Relaxed crystal structures

NdPdSn (P-62m), relaxed in r2SCAN:
{"group": "P-62m", "cell": {"a": 7.618, "c": 4.13}, "sites": [["Nd", "3f", 0.4116, 0, 0], ["Pd", "1a", 0, 0, 0], ["Pd", "2d", "1/3", "2/3", 0.5], ["Sn", "3g", 0.749, 0, 0.5]]}

NdRhSn (P-62m), relaxed in r2SCAN:
{"group": "P-62m", "cell": {"a": 7.447, "c": 4.165}, "sites": [["Nd", "3f", 0.4136, 0, 0], ["Rh", "1a", 0, 0, 0], ["Rh", "2d", "1/3", "2/3", 0.5], ["Sn", "3g", 0.7512, 0, 0.5]]}

PaRhSn (P-62m), relaxed in r2SCAN:
{"group": "P-62m", "cell": {"a": 7.352, "c": 4.095}, "sites": [["Pa", "3f", 0.4134, 0, 0], ["Rh", "1a", 0, 0, 0], ["Rh", "2d", "1/3", "2/3", 0.5], ["Sn", "3g", 0.7483, 0, 0.5]]}

Pa3Ru2RhSn3 (P-62m), relaxed in r2SCAN:
{"group": "P-62m", "cell": {"a": 7.405, "c": 3.976}, "sites": [["Pa", "3f", 0.4143, 0, 0], ["Rh", "1a", 0, 0, 0], ["Ru", "2d", "1/3", "2/3", 0.5], ["Sn", "3g", 0.747, 0, 0.5]]}

PaTcSn (P-62m), relaxed in r2SCAN:
{"group": "P-62m", "cell": {"a": 7.498, "c": 3.928}, "sites": [["Pa", "3f", 0.4132, 0, 0], ["Tc", "1a", 0, 0, 0], ["Tc", "2d", "1/3", "2/3", 0.5], ["Sn", "3g", 0.7431, 0, 0.5]]}

Pa3Tc2RuSn3 (P-62m), relaxed in r2SCAN:
{"group": "P-62m", "cell": {"a": 7.394, "c": 3.997}, "sites": [["Pa", "3f", 0.4146, 0, 0], ["Ru", "1a", 0, 0, 0], ["Tc", "2d", "1/3", "2/3", 0.5], ["Sn", "3g", 0.7496, 0, 0.5]]}

Pa3Tc2RhSn3 (P-62m), relaxed in r2SCAN:
{"group": "P-62m", "cell": {"a": 7.436, "c": 3.962}, "sites": [["Pa", "3f", 0.4157, 0, 0], ["Rh", "1a", 0, 0, 0], ["Tc", "2d", "1/3", "2/3", 0.5], ["Sn", "3g", 0.7478, 0, 0.5]]}

Pa3Tc2CoSn3 (P-62m), relaxed in r2SCAN:
{"group": "P-62m", "cell": {"a": 7.385, "c": 3.91}, "sites": [["Pa", "3f", 0.4127, 0, 0], ["Co", "1a", 0, 0, 0], ["Tc", "2d", "1/3", "2/3", 0.5], ["Sn", "3g", 0.755, 0, 0.5]]}

Pa3Tc2PdSn3 (P-62m), relaxed in r2SCAN:
{"group": "P-62m", "cell": {"a": 7.488, "c": 3.957}, "sites": [["Pa", "3f", 0.4171, 0, 0], ["Pd", "1a", 0, 0, 0], ["Tc", "2d", "1/3", "2/3", 0.5], ["Sn", "3g", 0.7448, 0, 0.5]]}

PaRhSn (F-43m), relaxed in r2SCAN:
{"group": "F-43m", "cell": {"a": 6.563}, "sites": [["Pa", "4a", 0, 0, 0], ["Sn", "4b", 0.5, 0.5, 0.5], ["Rh", "4c", 0.25, 0.25, 0.25]]}

Pa3Tc2RhSn3 (C2/m), relaxed in r2SCAN:
{"group": "C2/m", "cell": {"a": 11.292, "b": 4.874, "c": 15.147, "beta": 103.45}, "sites": [["Pa", "4i", 0.1311, 0, 0.2625], ["Pa", "4i", 0.1361, 0, 0.6074], ["Pa", "4i", 0.1361, 0, 0.9389], ["Tc", "4i", 0.1865, 0, 0.1007], ["Rh", "4i", 0.179, 0, 0.4222], ["Tc", "4i", 0.185, 0, 0.7663], ["Sn", "4i", 0.4183, 0, 0.2308], ["Sn", "4i", 0.4109, 0, 0.5561], ["Sn", "4i", 0.4171, 0, 0.9002]]}

Pa3Tc2RhSn3 (P-6), relaxed in r2SCAN:
{"group": "P-6", "cell": {"a": 7.399, "c": 4.028}, "sites": [["Pa", "3j", 0.4054, -0.0076, 0], ["Tc", "1a", 0, 0, 0], ["Tc", "1d", "1/3", "2/3", 0.5], ["Rh", "1f", "2/3", "1/3", 0.5], ["Sn", "3k", 0.7468, 0.0024, 0.5]]}
